Relaxed structures from a DFT study of an adlayer of Cp on N-terminated ε-TaN(10-11)

They can include metastable forms and reference structures, such as a clean host or a free molecule. Learned potentials proposed many of the starting structures, and made any amorphous part.

A slab (C20H20N84Ta84), relaxed in rev-vdW-DF2 with the first 98 atoms held:
208
Lattice="14.9646 0 0 -5.2147 13.088 0 0 0 27.5" pbc="T T F"
N 11.251 1.442 6
N 1.955 3.312 6
N 7.623 5.182 6
N -1.673 7.051 6
N 3.996 8.921 6
N 9.664 10.791 6
N 0.368 12.661 6
Ta 7.607 0.112 6.553
Ta 13.276 1.981 6.553
Ta 3.98 3.851 6.553
Ta 9.648 5.721 6.553
Ta 0.352 7.59 6.553
Ta 6.02 9.46 6.553
Ta -3.276 11.33 6.553
N 3.023 0.073 6.961
Ta 1.599 1.541 6.961
N 8.692 1.943 6.961
Ta 7.267 3.411 6.961
N -0.604 3.812 6.961
Ta -2.029 5.281 6.961
N 5.064 5.682 6.961
Ta 3.64 7.15 6.961
N 10.732 7.552 6.961
Ta 9.308 9.02 6.961
N 1.436 9.422 6.961
Ta 0.012 10.89 6.961
N 7.105 11.291 6.961
Ta 5.68 12.76 6.961
Ta 4.886 1.101 7.369
Ta 10.555 2.971 7.369
Ta 1.259 4.841 7.369
Ta 6.927 6.711 7.369
Ta -2.369 8.58 7.369
Ta 3.3 10.45 7.369
Ta 8.968 12.32 7.369
N -0.182 1.239 7.922
N 5.487 3.109 7.922
N 11.155 4.979 7.922
N 1.859 6.848 7.922
N 7.527 8.718 7.922
N -1.769 10.588 7.922
N 3.9 12.457 7.922
N 6.716 0.673 8.447
N 12.385 2.542 8.447
N 3.089 4.412 8.447
N 8.757 6.282 8.447
N -0.539 8.151 8.447
N 5.129 10.021 8.447
N -4.167 11.891 8.447
Ta 8.741 1.212 9
Ta -0.555 3.081 9
Ta 5.113 4.951 9
Ta 10.782 6.821 9
Ta 1.486 8.69 9
Ta 7.154 10.56 9
Ta -2.142 12.43 9
Ta 12.029 0.772 9.408
N 4.157 1.173 9.408
Ta 2.733 2.641 9.408
N 9.826 3.043 9.408
Ta 8.401 4.511 9.408
N 0.529 4.912 9.408
Ta -0.895 6.381 9.408
N 6.198 6.782 9.408
Ta 4.773 8.251 9.408
N -3.098 8.652 9.408
Ta 10.442 10.12 9.408
N 2.57 10.521 9.408
Ta 1.146 11.99 9.408
N 8.239 12.391 9.408
Ta 0.352 0.332 9.816
Ta 6.02 2.201 9.816
Ta 11.689 4.071 9.816
Ta 2.393 5.941 9.816
Ta 8.061 7.811 9.816
Ta -1.235 9.68 9.816
Ta 4.433 11.55 9.816
N 10.248 0.469 10.369
N 0.952 2.339 10.369
N 6.62 4.209 10.369
N 12.289 6.078 10.369
N 2.993 7.948 10.369
N 8.661 9.818 10.369
N -0.635 11.688 10.369
N 7.85 1.772 10.894
N -1.446 3.642 10.894
N 4.223 5.512 10.894
N 9.891 7.382 10.894
N 0.595 9.251 10.894
N 6.263 11.121 10.894
N -3.033 12.991 10.894
Ta 4.206 0.442 11.447
Ta 9.875 2.312 11.447
Ta 0.579 4.181 11.447
Ta 6.247 6.051 11.447
Ta -3.049 7.921 11.447
Ta 2.619 9.79 11.447
Ta 8.288 11.66 11.447
N 14.592 0.398 11.847
Ta 13.171 1.863 11.832
Ta 3.897 3.733 11.83
N 10.959 4.14 11.843
Ta 9.531 5.608 11.846
Ta 0.232 7.479 11.85
Ta 5.917 9.346 11.849
N -1.973 9.754 11.839
Ta -3.39 11.219 11.845
N 3.7 11.62 11.828
N 5.318 2.263 11.864
N 1.651 6.013 11.873
N 7.346 7.885 11.855
Ta 2.277 13.084 11.852
Ta 1.487 1.443 12.258
Ta 7.178 3.31 12.271
Ta 12.828 5.17 12.285
Ta 3.523 7.044 12.265
Ta 9.215 8.936 12.278
Ta -0.112 10.785 12.274
Ta 5.561 12.64 12.254
N 11.39 1.566 12.776
N 2.12 3.47 12.805
N 7.761 5.293 12.841
N -1.549 7.185 12.794
N 4.136 9.053 12.784
N 9.81 10.911 12.834
N 0.486 12.773 12.808
N 3.305 0.995 13.325
N 5.359 6.589 13.342
N 1.736 10.288 13.327
N 7.389 12.166 13.316
N 9.002 2.839 13.426
N -0.313 4.68 13.405
N 11.033 8.464 13.426
Ta 5.395 1.549 13.932
Ta 11.091 3.439 13.897
Ta 1.764 5.328 13.948
Ta 7.429 7.198 13.908
Ta -1.826 9.049 13.904
Ta 3.814 10.944 13.857
Ta 9.454 12.792 13.911
Ta 8.551 1.004 14.23
N 6.424 3.354 14.245
Ta 5.001 4.756 14.198
Ta 10.599 6.624 14.199
N 8.416 9.044 14.235
Ta -2.323 12.272 14.222
N 0.767 1.526 14.298
N 12.086 5.275 14.309
N 2.811 7.143 14.278
Ta 6.964 10.4 14.259
N -0.865 10.897 14.299
N 4.846 12.752 14.324
Ta -0.716 2.87 14.351
Ta 1.351 8.595 14.463
Ta 11.947 0.707 14.58
Ta 2.643 2.606 14.613
Ta 1.124 11.811 14.641
Ta -0.961 6.313 14.673
Ta 4.617 8.182 14.651
Ta 8.279 4.407 14.841
Ta 10.298 10.041 14.849
N 6.815 0.639 15.144
N 3.315 4.459 15.079
N 8.852 6.363 15.076
N -4.051 11.991 15.082
N 12.381 2.508 15.166
N -0.499 8.198 15.174
N 5.193 10.104 15.256
C 2.911 11.091 16.032
C 0.925 3.934 16.053
C 0.839 5.452 16.17
C 1.67 10.253 16.284
C 4.171 10.187 16.375
H 1.82 3.446 16.538
H 1.721 6.014 16.49
H 11.094 7.262 16.545
C 2.115 8.825 16.534
H 9.093 1.584 16.558
C 8.777 2.627 16.627
C -0.37 3.443 16.553
C 3.627 8.762 16.579
H 2.98 12.027 16.605
C 10.78 8.302 16.655
H 6.573 2.477 16.789
C 9.684 3.74 16.768
H 10.769 3.668 16.763
H 8.566 8.175 16.756
H -2.189 9.339 16.804
C -3.275 9.405 16.811
H -0.532 2.414 16.886
C 7.468 3.085 16.875
C -0.445 5.743 16.864
C 9.468 8.77 16.871
C -1.135 4.535 17.029
H 0.926 10.624 17.015
C 7.533 4.47 17.19
C 8.905 4.85 17.185
C 9.537 10.156 17.185
C -4.053 10.525 17.2
H 1.559 8.306 17.325
H 4.684 10.628 17.252
H 6.691 5.108 17.447
H 9.282 5.837 17.424
H -0.645 6.655 17.425
H 8.697 10.806 17.412
H -3.673 11.516 17.417
H 12.846 4.44 17.49
H 4.043 8.282 17.484

A slab (C25H25N84Ta84), relaxed in rev-vdW-DF2 with the first 98 atoms held:
218
Lattice="14.9646 0 0 -5.2147 13.088 0 0 0 27.5" pbc="T T F"
N 11.251 1.442 6
N 1.955 3.312 6
N 7.623 5.182 6
N -1.673 7.051 6
N 3.996 8.921 6
N 9.664 10.791 6
N 0.368 12.661 6
Ta 7.607 0.112 6.553
Ta 13.276 1.981 6.553
Ta 3.98 3.851 6.553
Ta 9.648 5.721 6.553
Ta 0.352 7.59 6.553
Ta 6.02 9.46 6.553
Ta -3.276 11.33 6.553
N 3.023 0.073 6.961
Ta 1.599 1.541 6.961
N 8.692 1.943 6.961
Ta 7.267 3.411 6.961
N -0.604 3.812 6.961
Ta -2.029 5.281 6.961
N 5.064 5.682 6.961
Ta 3.64 7.15 6.961
N 10.732 7.552 6.961
Ta 9.308 9.02 6.961
N 1.436 9.422 6.961
Ta 0.012 10.89 6.961
N 7.105 11.291 6.961
Ta 5.68 12.76 6.961
Ta 4.886 1.101 7.369
Ta 10.555 2.971 7.369
Ta 1.259 4.841 7.369
Ta 6.927 6.711 7.369
Ta -2.369 8.58 7.369
Ta 3.3 10.45 7.369
Ta 8.968 12.32 7.369
N -0.182 1.239 7.922
N 5.487 3.109 7.922
N 11.155 4.979 7.922
N 1.859 6.848 7.922
N 7.527 8.718 7.922
N -1.769 10.588 7.922
N 3.9 12.457 7.922
N 6.716 0.673 8.447
N 12.385 2.542 8.447
N 3.089 4.412 8.447
N 8.757 6.282 8.447
N -0.539 8.151 8.447
N 5.129 10.021 8.447
N -4.167 11.891 8.447
Ta 8.741 1.212 9
Ta -0.555 3.081 9
Ta 5.113 4.951 9
Ta 10.782 6.821 9
Ta 1.486 8.69 9
Ta 7.154 10.56 9
Ta -2.142 12.43 9
Ta 12.029 0.772 9.408
N 4.157 1.173 9.408
Ta 2.733 2.641 9.408
N 9.826 3.043 9.408
Ta 8.401 4.511 9.408
N 0.529 4.912 9.408
Ta -0.895 6.381 9.408
N 6.198 6.782 9.408
Ta 4.773 8.251 9.408
N -3.098 8.652 9.408
Ta 10.442 10.12 9.408
N 2.57 10.521 9.408
Ta 1.146 11.99 9.408
N 8.239 12.391 9.408
Ta 0.352 0.332 9.816
Ta 6.02 2.201 9.816
Ta 11.689 4.071 9.816
Ta 2.393 5.941 9.816
Ta 8.061 7.811 9.816
Ta -1.235 9.68 9.816
Ta 4.433 11.55 9.816
N 10.248 0.469 10.369
N 0.952 2.339 10.369
N 6.62 4.209 10.369
N 12.289 6.078 10.369
N 2.993 7.948 10.369
N 8.661 9.818 10.369
N -0.635 11.688 10.369
N 7.85 1.772 10.894
N -1.446 3.642 10.894
N 4.223 5.512 10.894
N 9.891 7.382 10.894
N 0.595 9.251 10.894
N 6.263 11.121 10.894
N -3.033 12.991 10.894
Ta 4.206 0.442 11.447
Ta 9.875 2.312 11.447
Ta 0.579 4.181 11.447
Ta 6.247 6.051 11.447
Ta -3.049 7.921 11.447
Ta 2.619 9.79 11.447
Ta 8.288 11.66 11.447
Ta 7.503 0 11.839
Ta 13.172 1.871 11.847
N 5.295 2.27 11.848
Ta 3.868 3.736 11.845
Ta 9.533 5.606 11.847
N 1.651 5.997 11.827
Ta 0.234 7.47 11.843
N 7.339 7.873 11.847
Ta 5.919 9.341 11.832
N -1.94 9.742 11.85
Ta -3.362 11.214 11.827
N 3.709 11.617 11.84
N 14.594 0.397 11.875
N 10.961 4.144 11.851
Ta 3.513 7.038 12.249
Ta 1.497 1.437 12.29
Ta 7.168 3.319 12.279
Ta 12.829 5.189 12.28
Ta 9.191 8.917 12.253
Ta -0.077 10.79 12.263
Ta 5.573 12.643 12.276
N 11.375 1.571 12.783
N 2.101 3.435 12.842
N 7.766 5.297 12.844
N -1.541 7.167 12.836
N 4.135 9.044 12.772
N 9.823 10.937 12.795
N 0.52 12.779 12.827
N 5.344 6.582 13.294
N 11.011 8.474 13.319
N 3.338 0.987 13.414
N 8.996 2.854 13.412
N -0.31 4.735 13.42
N 1.753 10.33 13.397
N 7.397 12.154 13.402
Ta 5.432 1.557 13.885
Ta 11.089 3.425 13.892
Ta 1.8 5.313 13.886
Ta 7.42 7.183 13.916
Ta -1.875 9.061 13.907
Ta 3.833 10.912 13.887
Ta 9.463 12.779 13.937
Ta 8.588 1.017 14.202
Ta -0.707 2.904 14.21
Ta 4.962 4.8 14.213
Ta 10.605 6.664 14.21
Ta 1.302 8.488 14.173
N -0.825 10.858 14.227
Ta -2.275 12.225 14.189
N 0.729 1.529 14.259
N 6.385 3.404 14.256
N 12.037 5.272 14.259
N 2.8 7.146 14.309
N 8.477 8.992 14.297
N 4.837 12.736 14.292
Ta 6.991 10.338 14.358
Ta 4.694 8.182 14.572
Ta 10.345 10.076 14.606
Ta 11.962 0.683 14.662
Ta 2.635 2.582 14.848
Ta 8.282 4.426 14.845
Ta -1.029 6.304 14.844
Ta 1.043 11.876 14.837
N 6.833 0.732 15.081
N 12.512 2.562 15.117
N 3.224 4.539 15.087
N 8.883 6.378 15.088
N -0.434 8.234 15.062
N -3.991 11.924 15.071
N 5.124 9.981 15.158
C 8.584 11.359 16.067
C 8.465 12.879 16.147
H 14.548 0.34 16.509
H 5.067 1.273 16.488
H -0.231 3.555 16.537
H 1.934 9.036 16.475
H 9.498 10.903 16.542
H -2.466 12.92 16.53
C 2.853 0.91 16.631
H 8.882 1.573 16.556
C 4.069 1.677 16.641
C 8.661 2.638 16.636
C -0.538 4.595 16.649
C 1.596 10.068 16.596
C 7.318 10.852 16.616
H 10.73 3.457 16.742
H -0.613 9.897 16.75
H 3.571 11.136 16.727
C 12.375 0.076 16.834
H 6.459 2.702 16.832
C 9.663 3.656 16.763
H 12.235 4.445 16.791
C 0.365 5.709 16.791
H 1.452 5.672 16.758
C 2.485 11.191 16.751
C 7.405 3.219 16.905
C -1.845 5.054 16.889
H 7.155 9.81 16.902
C 0.283 10.499 16.863
C 1.805 1.762 17.068
C 3.748 2.962 17.146
C 6.529 11.923 17.064
H 0.766 1.479 17.199
C 7.602 4.589 17.219
C 9.004 4.841 17.179
C -1.791 6.439 17.199
C -0.419 6.816 17.198
C 0.331 11.873 17.217
C 1.695 12.278 17.201
H 4.433 3.797 17.253
H 12.194 0.965 17.441
C 2.361 3.017 17.396
H 9.472 5.797 17.379
H -2.634 7.081 17.437
H -0.042 7.804 17.43
H 7.275 0.178 17.459
H 6.83 5.314 17.462
H 5.555 11.808 17.542
H -0.512 12.466 17.552
H 1.817 3.878 17.767

A slab (C25H25N84Ta84), relaxed in rev-vdW-DF2 with the first 98 atoms held:
218
Lattice="14.9646 0 0 -5.2147 13.088 0 0 0 27.5" pbc="T T F"
N 11.251 1.442 6
N 1.955 3.312 6
N 7.623 5.182 6
N -1.673 7.051 6
N 3.996 8.921 6
N 9.664 10.791 6
N 0.368 12.661 6
Ta 7.607 0.112 6.553
Ta 13.276 1.981 6.553
Ta 3.98 3.851 6.553
Ta 9.648 5.721 6.553
Ta 0.352 7.59 6.553
Ta 6.02 9.46 6.553
Ta -3.276 11.33 6.553
N 3.023 0.073 6.961
Ta 1.599 1.541 6.961
N 8.692 1.943 6.961
Ta 7.267 3.411 6.961
N -0.604 3.812 6.961
Ta -2.029 5.281 6.961
N 5.064 5.682 6.961
Ta 3.64 7.15 6.961
N 10.732 7.552 6.961
Ta 9.308 9.02 6.961
N 1.436 9.422 6.961
Ta 0.012 10.89 6.961
N 7.105 11.291 6.961
Ta 5.68 12.76 6.961
Ta 4.886 1.101 7.369
Ta 10.555 2.971 7.369
Ta 1.259 4.841 7.369
Ta 6.927 6.711 7.369
Ta -2.369 8.58 7.369
Ta 3.3 10.45 7.369
Ta 8.968 12.32 7.369
N -0.182 1.239 7.922
N 5.487 3.109 7.922
N 11.155 4.979 7.922
N 1.859 6.848 7.922
N 7.527 8.718 7.922
N -1.769 10.588 7.922
N 3.9 12.457 7.922
N 6.716 0.673 8.447
N 12.385 2.542 8.447
N 3.089 4.412 8.447
N 8.757 6.282 8.447
N -0.539 8.151 8.447
N 5.129 10.021 8.447
N -4.167 11.891 8.447
Ta 8.741 1.212 9
Ta -0.555 3.081 9
Ta 5.113 4.951 9
Ta 10.782 6.821 9
Ta 1.486 8.69 9
Ta 7.154 10.56 9
Ta -2.142 12.43 9
Ta 12.029 0.772 9.408
N 4.157 1.173 9.408
Ta 2.733 2.641 9.408
N 9.826 3.043 9.408
Ta 8.401 4.511 9.408
N 0.529 4.912 9.408
Ta -0.895 6.381 9.408
N 6.198 6.782 9.408
Ta 4.773 8.251 9.408
N -3.098 8.652 9.408
Ta 10.442 10.12 9.408
N 2.57 10.521 9.408
Ta 1.146 11.99 9.408
N 8.239 12.391 9.408
Ta 0.352 0.332 9.816
Ta 6.02 2.201 9.816
Ta 11.689 4.071 9.816
Ta 2.393 5.941 9.816
Ta 8.061 7.811 9.816
Ta -1.235 9.68 9.816
Ta 4.433 11.55 9.816
N 10.248 0.469 10.369
N 0.952 2.339 10.369
N 6.62 4.209 10.369
N 12.289 6.078 10.369
N 2.993 7.948 10.369
N 8.661 9.818 10.369
N -0.635 11.688 10.369
N 7.85 1.772 10.894
N -1.446 3.642 10.894
N 4.223 5.512 10.894
N 9.891 7.382 10.894
N 0.595 9.251 10.894
N 6.263 11.121 10.894
N -3.033 12.991 10.894
Ta 4.206 0.442 11.447
Ta 9.875 2.312 11.447
Ta 0.579 4.181 11.447
Ta 6.247 6.051 11.447
Ta -3.049 7.921 11.447
Ta 2.619 9.79 11.447
Ta 8.288 11.66 11.447
Ta 7.503 0 11.838
Ta 13.172 1.871 11.846
N 5.296 2.27 11.849
Ta 3.868 3.735 11.844
Ta 9.534 5.606 11.847
N 1.652 5.995 11.829
Ta 0.234 7.469 11.843
N 7.34 7.873 11.847
Ta 5.919 9.341 11.832
Ta -3.362 11.214 11.827
N 3.709 11.616 11.84
N 14.593 0.398 11.875
N 10.962 4.144 11.851
N -1.94 9.742 11.85
Ta 3.513 7.036 12.249
Ta 1.496 1.436 12.29
Ta 7.168 3.32 12.28
Ta 12.829 5.189 12.28
Ta 9.191 8.918 12.253
Ta -0.077 10.79 12.264
Ta 5.573 12.643 12.275
N 11.375 1.571 12.781
N 2.102 3.433 12.842
N 7.767 5.297 12.844
N -1.54 7.167 12.836
N 4.135 9.043 12.772
N 9.823 10.938 12.795
N 0.521 12.779 12.828
N 5.344 6.581 13.293
N 11.012 8.476 13.318
N 3.339 0.987 13.413
N 8.997 2.855 13.411
N -0.31 4.735 13.419
N 1.753 10.329 13.396
N 7.396 12.153 13.4
Ta 5.434 1.557 13.886
Ta 11.089 3.425 13.892
Ta 1.801 5.309 13.889
Ta 7.421 7.183 13.916
Ta -1.874 9.062 13.909
Ta 3.833 10.911 13.886
Ta 9.461 12.78 13.936
Ta 8.589 1.018 14.201
Ta -0.709 2.906 14.212
Ta 4.963 4.798 14.214
Ta 10.607 6.666 14.208
Ta 1.304 8.488 14.173
N -0.824 10.86 14.229
Ta -2.276 12.226 14.19
N 0.727 1.53 14.26
N 6.387 3.405 14.259
N 12.038 5.273 14.26
N 2.801 7.143 14.31
N 8.479 8.992 14.296
N 4.837 12.735 14.291
Ta 6.992 10.338 14.358
Ta 4.695 8.18 14.571
Ta 10.345 10.079 14.607
Ta 11.96 0.682 14.66
Ta 2.634 2.573 14.846
Ta 8.289 4.427 14.842
Ta -1.026 6.303 14.842
Ta 1.048 11.876 14.836
N 6.836 0.732 15.081
N 12.51 2.56 15.117
N 3.227 4.531 15.088
N 8.886 6.381 15.085
N -0.432 8.235 15.063
N -3.994 11.928 15.073
N 5.126 9.978 15.156
C 8.579 11.354 16.068
C 8.45 12.873 16.144
H 14.526 0.34 16.51
H 5.115 1.345 16.486
H -0.333 3.522 16.548
H 1.926 9.025 16.468
H 9.495 10.904 16.543
H -2.324 12.868 16.515
C 2.922 0.864 16.606
H 8.838 1.568 16.551
C 4.095 1.698 16.624
C 8.654 2.64 16.625
C -0.584 4.579 16.638
C 1.601 10.062 16.587
C 7.317 10.841 16.622
H 10.752 3.393 16.69
C 9.691 3.626 16.734
H 1.457 5.559 16.72
H 3.591 11.104 16.701
C 2.506 11.174 16.733
C 12.357 0.065 16.829
H 12.18 4.541 16.834
C 0.374 5.65 16.764
H -0.607 9.915 16.769
H 6.456 2.777 16.876
C 7.422 3.26 16.923
C -1.864 5.101 16.906
H 7.159 9.797 16.904
C 0.296 10.509 16.871
C 1.828 1.647 17.046
C 3.698 2.959 17.139
C 6.521 11.906 17.066
H 0.807 1.305 17.166
C 7.67 4.621 17.237
C 9.077 4.829 17.165
C -1.736 6.479 17.217
C -0.349 6.792 17.186
C 0.367 11.881 17.227
C 1.735 12.269 17.194
H 4.335 3.828 17.265
H 12.176 0.95 17.442
C 2.306 2.933 17.378
H 9.579 5.771 17.352
H 0.078 7.762 17.407
H 7.329 0.164 17.45
H 6.926 5.371 17.49
H -2.543 7.163 17.464
H 5.549 11.787 17.546
H -0.461 12.489 17.573
H 1.71 3.753 17.763

A slab (C25H25N84Ta84), relaxed in rev-vdW-DF2 with the first 98 atoms held:
218
Lattice="14.9646 0 0 -5.2147 13.088 0 0 0 27.5" pbc="T T F"
N 11.251 1.442 6
N 1.955 3.312 6
N 7.623 5.182 6
N -1.673 7.051 6
N 3.996 8.921 6
N 9.664 10.791 6
N 0.368 12.661 6
Ta 7.607 0.112 6.553
Ta 13.276 1.981 6.553
Ta 3.98 3.851 6.553
Ta 9.648 5.721 6.553
Ta 0.352 7.59 6.553
Ta 6.02 9.46 6.553
Ta -3.276 11.33 6.553
N 3.023 0.073 6.961
Ta 1.599 1.541 6.961
N 8.692 1.943 6.961
Ta 7.267 3.411 6.961
N -0.604 3.812 6.961
Ta -2.029 5.281 6.961
N 5.064 5.682 6.961
Ta 3.64 7.15 6.961
N 10.732 7.552 6.961
Ta 9.308 9.02 6.961
N 1.436 9.422 6.961
Ta 0.012 10.89 6.961
N 7.105 11.291 6.961
Ta 5.68 12.76 6.961
Ta 4.886 1.101 7.369
Ta 10.555 2.971 7.369
Ta 1.259 4.841 7.369
Ta 6.927 6.711 7.369
Ta -2.369 8.58 7.369
Ta 3.3 10.45 7.369
Ta 8.968 12.32 7.369
N -0.182 1.239 7.922
N 5.487 3.109 7.922
N 11.155 4.979 7.922
N 1.859 6.848 7.922
N 7.527 8.718 7.922
N -1.769 10.588 7.922
N 3.9 12.457 7.922
N 6.716 0.673 8.447
N 12.385 2.542 8.447
N 3.089 4.412 8.447
N 8.757 6.282 8.447
N -0.539 8.151 8.447
N 5.129 10.021 8.447
N -4.167 11.891 8.447
Ta 8.741 1.212 9
Ta -0.555 3.081 9
Ta 5.113 4.951 9
Ta 10.782 6.821 9
Ta 1.486 8.69 9
Ta 7.154 10.56 9
Ta -2.142 12.43 9
Ta 12.029 0.772 9.408
N 4.157 1.173 9.408
Ta 2.733 2.641 9.408
N 9.826 3.043 9.408
Ta 8.401 4.511 9.408
N 0.529 4.912 9.408
Ta -0.895 6.381 9.408
N 6.198 6.782 9.408
Ta 4.773 8.251 9.408
N -3.098 8.652 9.408
Ta 10.442 10.12 9.408
N 2.57 10.521 9.408
Ta 1.146 11.99 9.408
N 8.239 12.391 9.408
Ta 0.352 0.332 9.816
Ta 6.02 2.201 9.816
Ta 11.689 4.071 9.816
Ta 2.393 5.941 9.816
Ta 8.061 7.811 9.816
Ta -1.235 9.68 9.816
Ta 4.433 11.55 9.816
N 10.248 0.469 10.369
N 0.952 2.339 10.369
N 6.62 4.209 10.369
N 12.289 6.078 10.369
N 2.993 7.948 10.369
N 8.661 9.818 10.369
N -0.635 11.688 10.369
N 7.85 1.772 10.894
N -1.446 3.642 10.894
N 4.223 5.512 10.894
N 9.891 7.382 10.894
N 0.595 9.251 10.894
N 6.263 11.121 10.894
N -3.033 12.991 10.894
Ta 4.206 0.442 11.447
Ta 9.875 2.312 11.447
Ta 0.579 4.181 11.447
Ta 6.247 6.051 11.447
Ta -3.049 7.921 11.447
Ta 2.619 9.79 11.447
Ta 8.288 11.66 11.447
Ta 13.177 1.865 11.835
N 5.288 2.256 11.834
Ta 3.874 3.734 11.842
Ta 9.558 5.609 11.837
N 1.667 6.008 11.841
Ta 0.24 7.475 11.84
Ta 5.913 9.348 11.841
N -1.959 9.745 11.843
Ta -3.39 11.21 11.838
N 3.7 11.607 11.844
Ta 2.288 13.083 11.848
N 14.604 0.4 11.851
N 10.978 4.141 11.859
N 7.337 7.882 11.851
Ta 1.499 1.445 12.27
Ta 7.149 3.299 12.254
Ta 12.842 5.173 12.273
Ta 3.536 7.058 12.276
Ta 9.208 8.923 12.28
Ta -0.091 10.798 12.278
Ta 5.559 12.65 12.258
N 11.389 1.569 12.787
N 2.101 3.431 12.824
N 7.769 5.312 12.78
N -1.532 7.163 12.829
N 4.151 9.039 12.845
N 9.801 10.905 12.836
N 0.521 12.78 12.841
N 8.971 2.839 13.292
N 7.386 12.202 13.302
N 3.329 0.991 13.403
N -0.3 4.714 13.419
N 5.372 6.589 13.398
N 11.033 8.461 13.428
N 1.743 10.335 13.407
Ta 5.439 1.568 13.889
Ta 11.03 3.454 13.921
Ta 1.807 5.296 13.878
Ta 7.449 7.174 13.887
Ta -1.823 9.031 13.889
Ta 3.85 10.907 13.899
Ta 9.461 12.799 13.911
Ta 8.606 1.051 14.228
N 0.729 1.537 14.231
Ta -0.746 2.878 14.228
Ta 4.957 4.753 14.188
N 12.055 5.253 14.236
Ta 10.617 6.627 14.24
Ta 1.32 8.503 14.19
Ta 7.003 10.407 14.209
Ta -2.317 12.24 14.173
N 6.443 3.401 14.318
N 2.767 7.139 14.265
N 8.415 9.005 14.255
N -0.861 10.877 14.261
N 4.851 12.749 14.325
Ta 11.957 0.73 14.592
Ta 8.351 4.452 14.576
Ta 2.614 2.542 14.833
Ta -1.037 6.271 14.835
Ta 4.688 8.148 14.837
Ta 10.311 10.046 14.838
Ta 1.055 11.906 14.835
N 6.867 0.779 15.084
N 12.447 2.539 15.146
N 3.199 4.484 15.079
N 8.845 6.271 15.145
N -0.433 8.215 15.091
N 5.285 10.102 15.096
N -4.061 11.981 15.066
H 1.687 9.063 16.439
H -1.876 12.794 16.411
H -0.535 3.371 16.489
C -0.695 4.448 16.541
H 5.311 5.233 16.489
C 1.508 10.132 16.547
H 3.621 10.955 16.548
C 3.083 0.755 16.554
H 5.141 1.697 16.635
H 1.416 5.227 16.603
C 5.122 6.306 16.56
H 7.224 7.065 16.579
H 10.685 7.225 16.567
C 6.162 7.297 16.647
C 10.582 8.308 16.619
C 2.547 11.133 16.625
C 4.059 1.811 16.687
C 0.351 5.436 16.671
H -2.245 9.014 16.678
C -3.303 9.256 16.741
H 0.882 0.71 16.815
C 1.814 1.263 16.892
H 12.078 4.549 16.862
C -1.921 5.046 16.903
H 2.936 6.424 16.922
C 3.904 6.91 16.935
H 8.391 8.542 16.894
C 9.378 8.981 16.928
H -0.673 10.225 16.932
C 0.289 10.723 16.939
C 1.939 12.303 17.147
C 3.359 2.937 17.188
C -0.26 6.61 17.177
C 5.564 8.479 17.152
C -3.873 10.475 17.179
H 7.657 0.155 17.344
C 1.977 2.62 17.269
C -1.661 6.386 17.276
C 4.167 8.256 17.29
C 9.68 10.323 17.251
C 0.549 12.067 17.303
H 3.795 3.897 17.438
H 0.242 7.542 17.413
H 6.07 9.417 17.353
H -3.336 11.394 17.381
H 8.964 11.102 17.502
H 1.202 3.271 17.652
H -2.39 7.093 17.655
H 3.447 8.97 17.673
H -0.171 12.774 17.698
